Relaxed structures: V5Mo2

Films of V5Mo2 with (100) faces were cut to different thicknesses. Each has the bulk's composition, and bare surfaces. Indices refer to the conventional cell of the ordered crystal (C2/m). On the cubic axes of the simpler crystal in which V and Mo aren't told apart, (100) is of the type {332}. The in-plane lattice was held at the bulk's, and all atoms relaxed.

V5Mo2 (C2/m), relaxed in PBEsol:
{"group": "C2/m", "cell": {"a": 9.024, "b": 4.2, "c": 5.055, "beta": 97.16}, "sites": [["Mo", "4i", 0.073, 0.5, 0.2881], ["V", "2a", 0, 0, 0], ["V", "4i", 0.1463, 0, 0.5704], ["V", "4i", 0.2121, 0.5, 0.8638]]}

The (100) surface of V5Mo2 (C2/m), 4.5 Å film, relaxed in r2SCAN:
7
Lattice="4.1971 0 0 0 5.1295 0 0 0 16.7981" pbc="T T F"
V 0 0.416 6.714
V 2.099 1.821 7.27
Mo 0 3.195 7.79
V 2.099 4.559 8.399
Mo 0 0.793 9.008
V 2.099 2.167 9.528
V 0 3.571 10.084

The (100) surface of V5Mo2 (C2/m), 4.5 Å film, relaxed in PBEsol:
7
Lattice="4.2003 0 0 0 5.0546 0 0 0 16.7981" pbc="T T F"
V 0 0.4 6.715
V 2.1 1.783 7.281
Mo 0 3.152 7.787
V 2.1 4.492 8.399
Mo 0 0.777 9.011
V 2.1 2.146 9.517
V 0 3.529 10.083

The (100) surface of V5Mo2 (C2/m), 9.0 Å film, relaxed in r2SCAN:
14
Lattice="4.1971 0 0 0 5.1295 0 0 0 21.2738" pbc="T T F"
V 0 0.388 6.726
V 2.099 1.869 7.203
Mo 0 3.148 7.773
V 2.099 4.584 8.34
Mo 0 0.814 9.048
V 2.099 2.2 9.688
V 0 3.613 10.303
V 2.099 4.934 10.97
V 0 1.217 11.586
Mo 2.099 2.603 12.226
V 0 3.962 12.934
Mo 2.099 0.269 13.501
V 0 1.548 14.071
V 2.099 3.029 14.548

The (100) surface of V5Mo2 (C2/m), 9.0 Å film, relaxed in PBEsol:
14
Lattice="4.2003 0 0 0 5.0546 0 0 0 21.2738" pbc="T T F"
V 0 0.361 6.742
V 2.1 1.809 7.223
Mo 0 3.09 7.791
V 2.1 4.51 8.357
Mo 0 0.791 9.066
V 2.1 2.159 9.691
V 0 3.558 10.311
V 2.1 4.864 10.962
V 0 1.208 11.582
Mo 2.1 2.576 12.208
V 0 3.911 12.917
Mo 2.1 0.277 13.483
V 0 1.558 14.05
V 2.1 3.006 14.531

The (100) surface of V5Mo2 (C2/m), 13.4 Å film, relaxed in r2SCAN:
21
Lattice="4.1971 0 0 0 5.1295 0 0 0 25.7495" pbc="T T F"
V 0 0.412 6.698
V 2.099 1.896 7.167
Mo 0 3.167 7.74
V 2.099 4.612 8.3
Mo 0 0.835 9.021
V 2.099 2.232 9.668
V 0 3.645 10.276
V 2.099 4.945 10.963
V 0 1.256 11.545
Mo 2.099 2.597 12.22
V 0 3.988 12.875
Mo 2.099 0.249 13.53
V 0 1.589 14.204
V 2.099 3.031 14.786
V 0 4.331 15.473
V 2.099 0.614 16.082
Mo 0 2.01 16.729
V 2.099 3.363 17.45
Mo 0 4.808 18.009
V 2.099 0.95 18.583
V 0 2.434 19.052

The (100) surface of V5Mo2 (C2/m), 13.4 Å film, relaxed in PBEsol:
21
Lattice="4.2003 0 0 0 5.0546 0 0 0 25.7495" pbc="T T F"
V 0 0.364 6.735
V 2.1 1.812 7.214
Mo 0 3.089 7.776
V 2.1 4.512 8.34
Mo 0 0.791 9.059
V 2.1 2.169 9.685
V 0 3.565 10.305
V 2.1 4.858 10.972
V 0 1.222 11.56
Mo 2.1 2.556 12.224
V 0 3.929 12.875
Mo 2.1 0.248 13.526
V 0 1.582 14.189
V 2.1 3.001 14.778
V 0 4.294 15.444
V 2.1 0.636 16.064
Mo 0 2.013 16.69
V 2.1 3.347 17.409
Mo 0 4.77 17.974
V 2.1 0.993 18.535
V 0 2.44 19.014
